Relaxed structures from a DFT study of these cases:
- WCl5 adsorbed on a full inhibitor layer of aniline (bound by aniline → C6H6N* + ½ H2; 2.0 per nm²) on bare W(110)
- the reaction WCl5 → WCl4* + Cl* at a full inhibitor layer of aniline (bound by aniline → C6H6N* + ½ H2; 2.0 per nm²) on bare W(110)
- WCl5 adsorbed on a full inhibitor layer of aniline (bound by aniline → C6H6N* + ½ H2; 2.0 per nm²), less one molecule per cell, on bare W(110)
- the reaction WCl5 → WCl4* + Cl* at a full inhibitor layer of aniline (bound by aniline → C6H6N* + ½ H2; 2.0 per nm²), less one molecule per cell, on bare W(110)

They can include metastable forms and reference structures, such as a clean host or a free molecule. Learned potentials proposed many of the starting structures, and made any amorphous part.

A slab (C18Cl5H18N3W85, net moment 0.7 μB), relaxed in r2SCAN+rVV10 with the first 42 atoms held:
129
Lattice="12.9382 0 0 -5.9863 11.47 0 0 0 25" pbc="T T F"
W 3.862 0.273 6
W 11.586 0.819 6
W 6.373 1.365 6
W 1.159 1.912 6
W 8.883 2.458 6
W 3.669 3.004 6
W -1.545 3.55 6
W 6.179 4.096 6
W 0.965 4.643 6
W 8.69 5.189 6
W 3.476 5.735 6
W -1.738 6.281 6
W 5.986 6.827 6
W 0.772 7.374 6
W 8.497 7.92 6
W 3.283 8.466 6
W -1.931 9.012 6
W 5.793 9.558 6
W 0.579 10.104 6
W -4.635 10.651 6
W 3.09 11.197 6
W 0 0 8.235
W 7.724 0.546 8.235
W 2.51 1.092 8.235
W 10.235 1.639 8.235
W 5.021 2.185 8.235
W -0.193 2.731 8.235
W 7.531 3.277 8.235
W 2.317 3.823 8.235
W 10.042 4.37 8.235
W 4.828 4.916 8.235
W -0.386 5.462 8.235
W 7.338 6.008 8.235
W 2.124 6.554 8.235
W -3.09 7.101 8.235
W 4.635 7.647 8.235
W -0.579 8.193 8.235
W 7.145 8.739 8.235
W 1.931 9.285 8.235
W -3.283 9.832 8.235
W 4.441 10.378 8.235
W -0.772 10.924 8.235
W 8.891 2.463 10.449
W 3.858 0.268 10.482
W 11.612 0.836 10.479
W 6.39 1.354 10.457
W 1.174 1.885 10.472
W 3.671 3.008 10.473
W -1.566 3.565 10.454
W 6.17 4.082 10.453
W 0.983 4.638 10.481
W 8.673 5.195 10.475
W 3.479 5.744 10.468
W -1.725 6.275 10.473
W 5.972 6.815 10.472
W 0.779 7.374 10.483
W 8.475 7.937 10.465
W 3.272 8.463 10.502
W -1.956 8.99 10.472
W 5.795 9.566 10.502
W 0.566 10.085 10.458
W -4.639 10.656 10.471
W 3.093 11.203 10.472
W 7.723 0.538 12.577
W -0.153 2.862 12.625
W 2.33 3.83 12.617
W 7.332 5.97 12.604
W 4.413 10.482 12.606
W -0.763 10.839 12.574
W 2.535 1.049 12.722
W 10.202 1.68 12.653
W 5.023 2.118 12.651
W 7.525 3.258 12.704
W 10.053 4.349 12.68
W 4.828 4.901 12.7
W -0.431 5.491 12.678
W -3.17 6.99 12.664
W 4.636 7.602 12.695
W -0.554 8.198 12.668
W 7.119 8.768 12.667
W 1.92 9.261 12.733
W -3.335 9.85 12.724
W 2.192 6.538 12.76
W -5.982 11.468 12.79
N 4.15 1.206 14.448
N 10.25 2.973 14.394
N -0.571 6.868 14.363
C 11.515 2.375 14.605
C 1.016 2.577 14.628
C 6.582 4.634 14.59
C -1.785 7.558 14.575
C 1.096 1.09 14.684
C -4.263 8.895 14.693
C -1.77 9.026 14.739
H 4.514 0.333 14.835
C 6.425 2.177 14.763
C 4.978 2.299 14.79
C -0.273 3.212 14.793
C 4.379 3.607 14.811
C 8.723 7.428 14.793
Cl 2.993 10.473 14.8
C 11.578 0.943 14.856
C 7.255 3.357 14.865
C 5.165 4.788 14.888
H 7.176 5.488 14.912
C -2.957 6.781 14.876
Cl 5.539 8.252 14.911
C -3.05 9.673 14.903
C -0.095 0.321 15.001
H 0.148 7.132 15.041
W 3.05 8.055 14.965
H 6.843 1.226 15.097
H 9.537 2.688 15.055
H 1.826 3.109 15.111
H 1.974 0.711 15.193
H 3.383 3.669 15.215
Cl 2.134 5.824 15.162
H 7.81 9.343 15.164
H 10.728 0.467 15.324
H -0.376 4.183 15.265
H -2.836 5.805 15.327
H 7.882 6.978 15.302
H -0.911 9.448 15.256
H 4.826 5.616 15.496
H 8.063 3.368 15.591
H -3.1 10.54 15.552
H 6.925 10.913 15.631
Cl 1.05 8.628 16.265
Cl 3.827 7.638 17.268

A slab (C18Cl5H18N3W85, net moment 0.6 μB), relaxed in r2SCAN+rVV10 with the first 42 atoms held:
129
Lattice="12.9382 0 0 -5.9863 11.47 0 0 0 25" pbc="T T F"
W 3.862 0.273 6
W 11.586 0.819 6
W 6.373 1.365 6
W 1.159 1.912 6
W 8.883 2.458 6
W 3.669 3.004 6
W -1.545 3.55 6
W 6.179 4.096 6
W 0.965 4.643 6
W 8.69 5.189 6
W 3.476 5.735 6
W -1.738 6.281 6
W 5.986 6.827 6
W 0.772 7.374 6
W 8.497 7.92 6
W 3.283 8.466 6
W -1.931 9.012 6
W 5.793 9.558 6
W 0.579 10.104 6
W -4.635 10.651 6
W 3.09 11.197 6
W 0 0 8.235
W 7.724 0.546 8.235
W 2.51 1.092 8.235
W 10.235 1.639 8.235
W 5.021 2.185 8.235
W -0.193 2.731 8.235
W 7.531 3.277 8.235
W 2.317 3.823 8.235
W 10.042 4.37 8.235
W 4.828 4.916 8.235
W -0.386 5.462 8.235
W 7.338 6.008 8.235
W 2.124 6.554 8.235
W -3.09 7.101 8.235
W 4.635 7.647 8.235
W -0.579 8.193 8.235
W 7.145 8.739 8.235
W 1.931 9.285 8.235
W -3.283 9.832 8.235
W 4.441 10.378 8.235
W -0.772 10.924 8.235
W 0.943 4.636 10.436
W 8.675 5.198 10.449
W -1.72 6.273 10.446
W 8.478 7.949 10.434
W 3.851 0.257 10.5
W 11.597 0.819 10.474
W 6.374 1.341 10.459
W 1.181 1.911 10.498
W 8.866 2.463 10.458
W 3.691 3.013 10.509
W -1.569 3.543 10.467
W 6.172 4.089 10.46
W 3.471 5.728 10.463
W 5.961 6.815 10.475
W 0.77 7.398 10.462
W 3.303 8.489 10.463
W -1.948 9.01 10.513
W 5.798 9.584 10.481
W 0.571 10.103 10.495
W -4.629 10.661 10.472
W 3.107 11.19 10.491
W 5.03 2.139 12.633
W 7.509 3.314 12.56
W -0.434 5.449 12.614
W 7.352 5.963 12.626
W 2.129 6.578 12.565
W -3.112 6.999 12.565
W 4.682 7.618 12.59
W 7.147 8.718 12.575
W 0.06 0.013 12.73
W 7.681 0.503 12.691
W 2.571 1.053 12.693
W 10.227 1.625 12.674
W -0.173 2.758 12.724
W 2.212 3.955 12.719
W 10.071 4.354 12.726
W 1.972 9.252 12.699
W -0.734 10.858 12.734
W 4.905 4.901 12.836
W -0.513 8.159 12.752
W -3.272 9.853 12.808
W 4.493 10.429 12.776
N 3.736 1.988 14.3
N 10.083 3.021 14.407
N -0.634 6.745 14.382
C 8.567 7.045 14.428
C 11.142 2.122 14.632
C 3.7 3.402 14.553
C 2.458 5.499 14.572
C 3.822 6.16 14.575
C -3.069 6.401 14.643
C -1.927 7.29 14.599
C 8.437 8.53 14.557
Cl 7.248 1.995 14.683
C 10.695 0.726 14.769
C 0.528 1.491 14.845
C 2.407 4.043 14.816
H 7.705 6.433 14.777
Cl 3.252 9.518 14.778
C 5.754 11.181 14.843
C -0.437 2.567 14.878
H 3.833 7.211 14.878
C 0.164 0.117 14.963
H 9.272 2.806 14.984
C 4.902 4.042 15.045
C -2.083 8.677 14.965
H 7.469 8.873 14.958
C -3.352 9.293 15.012
W 1.006 10.588 14.999
H 4.09 1.404 15.07
H 1.541 1.717 15.147
C 4.937 5.428 15.119
H 9.963 5.432 15.127
H 1.693 6.041 15.13
H 0.035 7.038 15.1
H 5.529 10.241 15.33
H 9.809 0.577 15.382
H -5.113 10.916 15.417
H -0.266 3.444 15.492
H 5.689 3.442 15.47
H -1.278 9.159 15.482
H 1.775 3.661 15.612
H 5.758 5.95 15.59
H -3.45 10.16 15.65
Cl -0.968 11.387 16.099
Cl 0.883 8.571 16.338
Cl 8.077 0.079 16.928

A slab (C18Cl5H18N3W85, net moment 0.5 μB), relaxed in r2SCAN+rVV10 with the first 42 atoms held:
129
Lattice="12.9382 0 0 -5.9863 11.47 0 0 0 25" pbc="T T F"
W 3.862 0.273 6
W 11.586 0.819 6
W 6.373 1.365 6
W 1.159 1.912 6
W 8.883 2.458 6
W 3.669 3.004 6
W -1.545 3.55 6
W 6.179 4.096 6
W 0.965 4.643 6
W 8.69 5.189 6
W 3.476 5.735 6
W -1.738 6.281 6
W 5.986 6.827 6
W 0.772 7.374 6
W 8.497 7.92 6
W 3.283 8.466 6
W -1.931 9.012 6
W 5.793 9.558 6
W 0.579 10.104 6
W -4.635 10.651 6
W 3.09 11.197 6
W 0 0 8.235
W 7.724 0.546 8.235
W 2.51 1.092 8.235
W 10.235 1.639 8.235
W 5.021 2.185 8.235
W -0.193 2.731 8.235
W 7.531 3.277 8.235
W 2.317 3.823 8.235
W 10.042 4.37 8.235
W 4.828 4.916 8.235
W -0.386 5.462 8.235
W 7.338 6.008 8.235
W 2.124 6.554 8.235
W -3.09 7.101 8.235
W 4.635 7.647 8.235
W -0.579 8.193 8.235
W 7.145 8.739 8.235
W 1.931 9.285 8.235
W -3.283 9.832 8.235
W 4.441 10.378 8.235
W -0.772 10.924 8.235
W 6.389 1.355 10.45
W -1.567 3.57 10.446
W 6.171 4.079 10.438
W 3.86 0.266 10.468
W 11.597 0.822 10.526
W 1.173 1.881 10.453
W 8.897 2.448 10.466
W 3.674 3.007 10.459
W 0.98 4.646 10.467
W 8.677 5.198 10.467
W 3.485 5.749 10.465
W -1.722 6.288 10.474
W 5.994 6.81 10.453
W 0.787 7.376 10.491
W 8.478 7.94 10.481
W 3.282 8.474 10.477
W -1.968 8.996 10.454
W 5.797 9.574 10.528
W 0.562 10.087 10.455
W -4.653 10.656 10.488
W 3.086 11.191 10.505
W 7.713 0.541 12.601
W 5.021 2.119 12.637
W -0.169 2.86 12.565
W 2.333 3.846 12.581
W 10.052 4.378 12.636
W 7.339 5.951 12.577
W -0.604 8.211 12.636
W -0.792 10.853 12.553
W 2.525 1.052 12.711
W 10.187 1.681 12.714
W 7.526 3.258 12.688
W 4.827 4.878 12.7
W -0.4 5.501 12.71
W 2.207 6.544 12.713
W -3.166 7 12.701
W 4.675 7.598 12.651
W 7.124 8.764 12.715
W -3.352 9.859 12.741
W 0.005 0.024 12.823
W 1.884 9.307 12.758
W 4.379 10.384 12.761
N 4.203 1.153 14.419
C 1.073 2.83 14.439
N 10.295 3.153 14.375
N -0.491 6.984 14.374
C -1.342 2.671 14.624
C -0.202 3.546 14.619
C 6.601 4.604 14.572
C -1.719 7.65 14.583
C 1.178 1.351 14.659
C 6.475 2.14 14.673
C -1.75 9.126 14.723
H 4.566 0.278 14.802
C 5.023 2.25 14.777
C 7.293 3.33 14.833
H 1.918 3.434 14.783
C -4.237 8.916 14.757
C 4.42 3.548 14.881
C 5.186 4.735 14.9
H 7.194 5.466 14.883
C -2.86 6.852 14.931
C 8.815 7.46 14.901
Cl 5.814 7.797 14.893
W 3.4 8.297 14.857
C -3.049 9.737 14.916
H 6.914 1.187 14.999
C 11.712 1.314 15.027
H 0.25 7.231 15.025
C -0.011 0.618 15.066
H 9.613 2.909 15.083
H -0.252 4.529 15.09
H 2.061 1.033 15.208
Cl 2.235 6.171 15.185
H 7.822 9.353 15.218
Cl 4.35 10.384 15.242
H 3.441 3.597 15.329
Cl 1.384 9.513 15.252
H -0.923 9.578 15.261
H -2.707 5.87 15.357
H 8.008 6.955 15.405
H 10.827 0.914 15.491
H 4.836 5.567 15.493
H -3.11 10.621 15.54
H 8.074 3.326 15.587
H 7.033 11.221 15.71
Cl 3.642 8.04 17.273

A slab (C18H18N3W84), relaxed in r2SCAN+rVV10 with the first 42 atoms held:
123
Lattice="12.9382 0 0 -5.9863 11.47 0 0 0 22.5" pbc="T T F"
W 3.862 0.273 6
W 11.586 0.819 6
W 6.373 1.365 6
W 1.159 1.912 6
W 8.883 2.458 6
W 3.669 3.004 6
W -1.545 3.55 6
W 6.179 4.096 6
W 0.965 4.643 6
W 8.69 5.189 6
W 3.476 5.735 6
W -1.738 6.281 6
W 5.986 6.827 6
W 0.772 7.374 6
W 8.497 7.92 6
W 3.283 8.466 6
W -1.931 9.012 6
W 5.793 9.558 6
W 0.579 10.104 6
W -4.635 10.651 6
W 3.09 11.197 6
W 0 0 8.235
W 7.724 0.546 8.235
W 2.51 1.092 8.235
W 10.235 1.639 8.235
W 5.021 2.185 8.235
W -0.193 2.731 8.235
W 7.531 3.277 8.235
W 2.317 3.823 8.235
W 10.042 4.37 8.235
W 4.828 4.916 8.235
W -0.386 5.462 8.235
W 7.338 6.008 8.235
W 2.124 6.554 8.235
W -3.09 7.101 8.235
W 4.635 7.647 8.235
W -0.579 8.193 8.235
W 7.145 8.739 8.235
W 1.931 9.285 8.235
W -3.283 9.832 8.235
W 4.441 10.378 8.235
W -0.772 10.924 8.235
W 3.463 5.745 10.443
W 3.857 0.268 10.483
W 11.587 0.833 10.477
W 6.383 1.348 10.461
W 1.161 1.888 10.474
W 8.864 2.485 10.454
W 3.664 3.01 10.476
W -1.565 3.547 10.481
W 6.172 4.08 10.467
W 0.948 4.612 10.476
W 8.682 5.192 10.497
W -1.716 6.276 10.483
W 5.976 6.821 10.47
W 0.786 7.355 10.451
W 8.49 7.924 10.466
W 3.303 8.494 10.458
W -1.946 8.982 10.473
W 5.808 9.587 10.501
W 0.568 10.08 10.474
W -4.63 10.66 10.465
W 3.093 11.217 10.486
W 7.722 0.489 12.601
W 2.321 3.857 12.612
W 2.161 6.595 12.55
W 4.641 7.695 12.617
W 7.146 8.714 12.612
W 2.004 9.295 12.626
W -0.7 10.809 12.642
W 0.029 0.019 12.748
W 2.543 1.063 12.679
W 10.185 1.655 12.688
W 5.032 2.106 12.663
W -0.157 2.741 12.73
W 7.442 3.261 12.704
W 10.097 4.388 12.689
W 4.773 4.982 12.687
W -0.371 5.435 12.689
W 7.294 6.008 12.651
W -3.147 7.002 12.737
W -0.538 8.173 12.703
W -3.285 9.842 12.659
W 4.485 10.407 12.739
N 3.858 1.403 14.436
N 10.012 3.115 14.429
N -0.316 6.823 14.405
C 3.996 3.841 14.631
C 6.234 4.869 14.628
C -4.022 8.753 14.641
C 10.996 2.152 14.714
C -1.531 7.513 14.652
C 10.522 0.779 14.817
C 4.634 2.533 14.768
C -1.519 8.984 14.792
C -2.857 9.62 14.841
C 5.553 11.189 14.764
H 4.226 0.566 14.884
C 0.38 1.46 14.939
C 6.07 2.422 14.865
C -0.552 2.558 14.901
H 9.138 2.916 14.901
C 6.936 3.59 14.878
H 2.938 3.88 14.949
C 4.805 5.014 14.872
H 6.797 5.757 14.932
C -2.686 6.697 14.945
C 8.987 7.309 14.89
C -0.006 0.088 14.977
H 0.456 7.098 15.001
H 7.954 9.166 14.962
H 6.473 1.475 15.214
H 5.277 10.214 15.172
H 1.389 1.678 15.269
H 9.608 0.583 15.371
H -2.535 5.71 15.361
H 4.392 5.886 15.36
H 8.147 6.846 15.385
H -0.752 9.407 15.44
H -0.346 3.437 15.503
H -2.978 10.48 15.494
H -5.32 10.873 15.475
H 7.695 3.628 15.663

A slab (C18Cl5H18N3W85, net moment 0.9 μB), relaxed in r2SCAN+rVV10 with the first 42 atoms held:
129
Lattice="12.9382 0 0 -5.9863 11.47 0 0 0 25" pbc="T T F"
W 3.862 0.273 6
W 11.586 0.819 6
W 6.373 1.365 6
W 1.159 1.912 6
W 8.883 2.458 6
W 3.669 3.004 6
W -1.545 3.55 6
W 6.179 4.096 6
W 0.965 4.643 6
W 8.69 5.189 6
W 3.476 5.735 6
W -1.738 6.281 6
W 5.986 6.827 6
W 0.772 7.374 6
W 8.497 7.92 6
W 3.283 8.466 6
W -1.931 9.012 6
W 5.793 9.558 6
W 0.579 10.104 6
W -4.635 10.651 6
W 3.09 11.197 6
W 0 0 8.235
W 7.724 0.546 8.235
W 2.51 1.092 8.235
W 10.235 1.639 8.235
W 5.021 2.185 8.235
W -0.193 2.731 8.235
W 7.531 3.277 8.235
W 2.317 3.823 8.235
W 10.042 4.37 8.235
W 4.828 4.916 8.235
W -0.386 5.462 8.235
W 7.338 6.008 8.235
W 2.124 6.554 8.235
W -3.09 7.101 8.235
W 4.635 7.647 8.235
W -0.579 8.193 8.235
W 7.145 8.739 8.235
W 1.931 9.285 8.235
W -3.283 9.832 8.235
W 4.441 10.378 8.235
W -0.772 10.924 8.235
W 8.871 2.482 10.444
W 6.175 4.084 10.449
W 8.476 7.934 10.443
W 3.846 0.262 10.485
W 11.591 0.828 10.472
W 6.38 1.352 10.457
W 1.16 1.89 10.466
W 3.668 3.013 10.465
W -1.563 3.544 10.475
W 0.969 4.627 10.476
W 8.671 5.186 10.477
W 3.475 5.766 10.464
W -1.717 6.263 10.455
W 5.971 6.819 10.473
W 0.787 7.376 10.494
W 3.288 8.473 10.504
W -1.948 8.984 10.468
W 5.783 9.575 10.507
W 0.564 10.084 10.467
W -4.635 10.652 10.458
W 3.09 11.2 10.495
W 7.748 0.575 12.564
W 2.342 3.826 12.579
W 7.326 5.988 12.635
W -3.153 6.982 12.624
W 7.179 8.734 12.586
W -0.73 10.787 12.601
W 0.033 0.021 12.717
W 2.547 1.033 12.675
W 10.195 1.649 12.696
W 5.008 2.126 12.651
W -0.152 2.757 12.704
W 7.444 3.265 12.719
W 10.069 4.367 12.69
W 4.822 4.961 12.676
W -0.416 5.439 12.67
W 2.189 6.556 12.716
W -0.559 8.118 12.658
W -3.273 9.839 12.747
W 4.484 10.436 12.728
W 4.681 7.664 12.756
W 1.979 9.238 12.812
N 3.896 1.275 14.425
N 10.062 3.127 14.425
N -0.643 6.828 14.372
C 4.051 3.671 14.544
Cl 0.92 10.828 14.506
C 8.611 7.303 14.606
C -1.881 7.477 14.578
C -4.396 8.789 14.592
C 11.1 2.215 14.678
C 6.276 4.739 14.662
H 4.266 0.421 14.834
C 10.659 0.832 14.792
C 4.676 2.39 14.773
H 2.986 3.704 14.836
C 4.839 4.842 14.825
C -3.048 6.661 14.789
C -1.93 8.921 14.837
C 5.709 11.269 14.769
C 6.105 2.313 14.887
C -0.473 2.664 14.904
H 9.216 2.88 14.926
C 6.967 3.47 14.905
C 0.129 0.221 14.957
C 0.478 1.6 14.963
H 7.62 9.187 15.025
C -3.206 9.551 14.954
H 6.78 5.597 15.085
Cl 2.105 6.058 15.132
H 7.775 6.833 15.106
H 0.048 7.062 15.085
W 2.792 8.355 15.135
Cl 5.133 7.85 15.207
H 5.469 10.322 15.239
H 6.519 1.398 15.271
H 1.483 1.837 15.293
H -2.943 5.701 15.278
H -1.081 9.371 15.339
H 9.767 0.64 15.376
H 4.422 5.634 15.415
H -5.161 11.013 15.423
H -0.297 3.577 15.46
H -3.29 10.438 15.57
H 7.747 3.493 15.666
Cl 0.897 8.4 16.611
Cl 3.435 10.077 16.608

A slab (C12Cl5H12N2W85, net moment 0.5 μB), relaxed in r2SCAN+rVV10 with the first 42 atoms held:
116
Lattice="12.9382 0 0 -5.9863 11.47 0 0 0 25" pbc="T T F"
W 3.862 0.273 6
W 11.586 0.819 6
W 6.373 1.365 6
W 1.159 1.912 6
W 8.883 2.458 6
W 3.669 3.004 6
W -1.545 3.55 6
W 6.179 4.096 6
W 0.965 4.643 6
W 8.69 5.189 6
W 3.476 5.735 6
W -1.738 6.281 6
W 5.986 6.827 6
W 0.772 7.374 6
W 8.497 7.92 6
W 3.283 8.466 6
W -1.931 9.012 6
W 5.793 9.558 6
W 0.579 10.104 6
W -4.635 10.651 6
W 3.09 11.197 6
W 0 0 8.235
W 7.724 0.546 8.235
W 2.51 1.092 8.235
W 10.235 1.639 8.235
W 5.021 2.185 8.235
W -0.193 2.731 8.235
W 7.531 3.277 8.235
W 2.317 3.823 8.235
W 10.042 4.37 8.235
W 4.828 4.916 8.235
W -0.386 5.462 8.235
W 7.338 6.008 8.235
W 2.124 6.554 8.235
W -3.09 7.101 8.235
W 4.635 7.647 8.235
W -0.579 8.193 8.235
W 7.145 8.739 8.235
W 1.931 9.285 8.235
W -3.283 9.832 8.235
W 4.441 10.378 8.235
W -0.772 10.924 8.235
W 6.364 1.333 10.448
W 0.933 4.639 10.447
W 3.833 0.291 10.457
W 11.584 0.816 10.479
W 1.159 1.915 10.504
W 8.857 2.458 10.461
W 3.677 3.021 10.489
W -1.577 3.535 10.469
W 6.183 4.084 10.456
W 8.696 5.197 10.464
W 3.471 5.735 10.465
W -1.741 6.278 10.469
W 5.979 6.815 10.482
W 0.789 7.409 10.458
W 8.508 7.924 10.475
W 3.311 8.48 10.473
W -1.935 9.018 10.472
W 5.806 9.572 10.489
W 0.581 10.094 10.471
W -4.625 10.661 10.473
W 3.08 11.182 10.509
W 7.483 3.27 12.519
W 5 2.18 12.633
W -0.427 5.42 12.57
W 7.398 6.007 12.64
W 2.125 6.565 12.58
W -3.07 7.078 12.629
W 4.705 7.633 12.621
W 7.19 8.683 12.609
W -0.807 10.891 12.623
W 7.601 0.511 12.73
W 2.535 1.116 12.658
W 10.169 1.629 12.659
W 2.227 3.938 12.721
W 10.081 4.373 12.734
W -0.517 8.155 12.693
W -3.263 9.787 12.668
W 4.506 10.403 12.737
W -5.91 11.452 12.734
W -0.196 2.733 12.752
W 4.958 4.892 12.772
W 2.015 9.258 12.76
N 3.793 1.907 14.362
N 10.022 2.993 14.409
C 4.05 6.089 14.54
C 11.061 2.048 14.626
C 3.826 3.313 14.609
C 2.666 5.477 14.57
C 10.603 0.643 14.73
C 2.571 4.021 14.825
H 4.109 7.154 14.832
W 0.306 10.02 14.846
C 5.648 11.077 14.767
C 0.447 1.358 14.912
C -0.501 2.458 14.899
C 5.096 3.914 14.947
Cl -2.21 10.444 14.902
H 9.204 2.804 14.983
C 5.194 5.319 14.999
C -5.917 11.457 14.981
H 4.142 1.322 15.12
H 1.903 6.06 15.1
Cl -0.559 7.755 15.137
Cl 7.312 0.794 15.196
H 1.456 1.582 15.239
Cl 2.554 9.222 15.213
H 5.372 10.106 15.178
H 9.709 0.467 15.32
H 5.912 3.28 15.276
H 6.065 5.817 15.408
H -5.218 10.744 15.395
H -0.329 3.315 15.543
H 1.889 3.651 15.584
Cl 0.014 10.18 17.232

A slab (C12Cl5H12N2W85, net moment 0.6 μB), relaxed in r2SCAN+rVV10 with the first 42 atoms held:
116
Lattice="12.9382 0 0 -5.9863 11.47 0 0 0 25" pbc="T T F"
W 3.862 0.273 6
W 11.586 0.819 6
W 6.373 1.365 6
W 1.159 1.912 6
W 8.883 2.458 6
W 3.669 3.004 6
W -1.545 3.55 6
W 6.179 4.096 6
W 0.965 4.643 6
W 8.69 5.189 6
W 3.476 5.735 6
W -1.738 6.281 6
W 5.986 6.827 6
W 0.772 7.374 6
W 8.497 7.92 6
W 3.283 8.466 6
W -1.931 9.012 6
W 5.793 9.558 6
W 0.579 10.104 6
W -4.635 10.651 6
W 3.09 11.197 6
W 0 0 8.235
W 7.724 0.546 8.235
W 2.51 1.092 8.235
W 10.235 1.639 8.235
W 5.021 2.185 8.235
W -0.193 2.731 8.235
W 7.531 3.277 8.235
W 2.317 3.823 8.235
W 10.042 4.37 8.235
W 4.828 4.916 8.235
W -0.386 5.462 8.235
W 7.338 6.008 8.235
W 2.124 6.554 8.235
W -3.09 7.101 8.235
W 4.635 7.647 8.235
W -0.579 8.193 8.235
W 7.145 8.739 8.235
W 1.931 9.285 8.235
W -3.283 9.832 8.235
W 4.441 10.378 8.235
W -0.772 10.924 8.235
W 3.838 0.293 10.444
W 6.372 1.335 10.446
W 6.182 4.077 10.45
W 0.936 4.638 10.445
W 11.587 0.82 10.476
W 1.16 1.913 10.5
W 8.863 2.458 10.453
W 3.679 3.015 10.499
W -1.577 3.538 10.473
W 8.699 5.2 10.465
W 3.464 5.733 10.466
W -1.738 6.28 10.469
W 5.975 6.818 10.48
W 0.779 7.409 10.462
W 8.5 7.916 10.482
W 3.303 8.477 10.481
W -1.934 9.012 10.483
W 5.798 9.57 10.491
W 0.592 10.093 10.467
W -4.628 10.651 10.486
W 3.083 11.19 10.501
W 7.485 3.259 12.515
W 4.994 2.165 12.648
W -0.426 5.442 12.563
W 7.359 5.956 12.624
W 2.109 6.565 12.593
W 4.711 7.624 12.633
W 7.164 8.646 12.635
W -3.234 9.891 12.643
W -0.775 10.873 12.613
W 0.053 0.004 12.73
W 7.636 0.53 12.724
W 2.551 1.066 12.697
W 10.172 1.629 12.666
W -0.188 2.741 12.746
W 2.217 3.93 12.716
W 10.077 4.393 12.731
W -3.098 7.056 12.661
W -0.526 8.176 12.728
W 2.013 9.264 12.727
W 4.512 10.395 12.717
W 4.952 4.884 12.77
N 3.753 1.852 14.37
N 10.007 3.016 14.407
C 4.053 6.049 14.549
C 11.039 2.073 14.649
C 3.796 3.254 14.634
C 2.669 5.446 14.569
Cl -4.024 8.544 14.555
C 10.588 0.675 14.742
C 5.632 11.103 14.738
C 2.555 3.99 14.823
C 0.424 1.389 14.921
C -0.521 2.486 14.898
C 5.076 3.849 14.93
H 4.122 7.112 14.852
W 0.179 10.186 14.861
C 0.057 0.014 14.963
H 9.18 2.828 14.967
C 5.194 5.258 14.986
H 4.12 1.245 15.108
H 1.903 6.036 15.09
H 5.36 10.127 15.145
H 1.433 1.61 15.25
Cl -0.665 7.944 15.22
Cl 2.369 9.213 15.193
H 9.692 0.483 15.322
Cl 7.333 0.828 15.259
H 5.892 3.209 15.25
H 6.072 5.738 15.403
H -5.231 10.777 15.389
H -0.341 3.358 15.518
H 1.847 3.632 15.563
Cl -1.432 10.911 16.387

A slab (C12Cl5H12N2W85), relaxed in r2SCAN+rVV10 with the first 42 atoms held:
116
Lattice="12.9382 0 0 -5.9863 11.47 0 0 0 25" pbc="T T F"
W 3.862 0.273 6
W 11.586 0.819 6
W 6.373 1.365 6
W 1.159 1.912 6
W 8.883 2.458 6
W 3.669 3.004 6
W -1.545 3.55 6
W 6.179 4.096 6
W 0.965 4.643 6
W 8.69 5.189 6
W 3.476 5.735 6
W -1.738 6.281 6
W 5.986 6.827 6
W 0.772 7.374 6
W 8.497 7.92 6
W 3.283 8.466 6
W -1.931 9.012 6
W 5.793 9.558 6
W 0.579 10.104 6
W -4.635 10.651 6
W 3.09 11.197 6
W 0 0 8.235
W 7.724 0.546 8.235
W 2.51 1.092 8.235
W 10.235 1.639 8.235
W 5.021 2.185 8.235
W -0.193 2.731 8.235
W 7.531 3.277 8.235
W 2.317 3.823 8.235
W 10.042 4.37 8.235
W 4.828 4.916 8.235
W -0.386 5.462 8.235
W 7.338 6.008 8.235
W 2.124 6.554 8.235
W -3.09 7.101 8.235
W 4.635 7.647 8.235
W -0.579 8.193 8.235
W 7.145 8.739 8.235
W 1.931 9.285 8.235
W -3.283 9.832 8.235
W 4.441 10.378 8.235
W -0.772 10.924 8.235
W 6.364 1.337 10.448
W 0.937 4.631 10.437
W 3.836 0.286 10.456
W 11.584 0.812 10.492
W 1.158 1.913 10.501
W 8.862 2.461 10.462
W 3.679 3.016 10.486
W -1.58 3.541 10.468
W 6.183 4.086 10.453
W 8.692 5.211 10.467
W 3.468 5.728 10.465
W -1.746 6.279 10.477
W 5.977 6.816 10.481
W 0.78 7.394 10.459
W 8.496 7.932 10.462
W 3.322 8.477 10.457
W -1.945 9.012 10.485
W 5.805 9.578 10.493
W 0.582 10.097 10.464
W -4.629 10.661 10.481
W 3.097 11.188 10.512
W 7.485 3.28 12.526
W 4.992 2.182 12.635
W -0.445 5.419 12.59
W 7.404 6.002 12.631
W 2.119 6.547 12.582
W 4.702 7.613 12.601
W 7.195 8.692 12.601
W -0.813 10.914 12.625
W 7.604 0.547 12.703
W 2.535 1.104 12.66
W 10.171 1.618 12.69
W -0.203 2.751 12.736
W 2.238 3.936 12.719
W 10.039 4.324 12.726
W -3.069 7.078 12.676
W -0.495 8.216 12.697
W 1.997 9.228 12.672
W -3.258 9.797 12.671
W -5.927 11.446 12.742
W 4.953 4.886 12.771
W 4.463 10.422 12.828
N 3.784 1.872 14.369
N 10.052 3.005 14.431
C 11.119 2.084 14.622
C 3.817 3.279 14.621
C 2.667 5.456 14.578
C 4.049 6.068 14.56
Cl -1.388 6.764 14.554
W 0.576 9.921 14.692
C 10.673 0.675 14.77
C 2.568 3.998 14.825
C 0.512 1.428 14.869
C -0.452 2.516 14.89
C 5.092 3.882 14.938
H 4.105 7.126 14.865
Cl -1.939 10.299 14.949
C 5.734 11.127 14.853
C 0.149 0.056 14.992
H 9.249 2.799 15.02
C 5.192 5.289 15
Cl 3.059 9.508 14.97
H 4.157 1.282 15.111
H 1.904 6.036 15.112
H 1.525 1.663 15.168
Cl 7.235 0.747 15.279
H 5.911 3.248 15.26
H 5.496 10.176 15.316
H 9.792 0.527 15.388
H 6.069 5.779 15.407
H -5.115 10.829 15.393
H -0.28 3.374 15.531
H 1.873 3.634 15.576
Cl 0.425 8.649 16.655
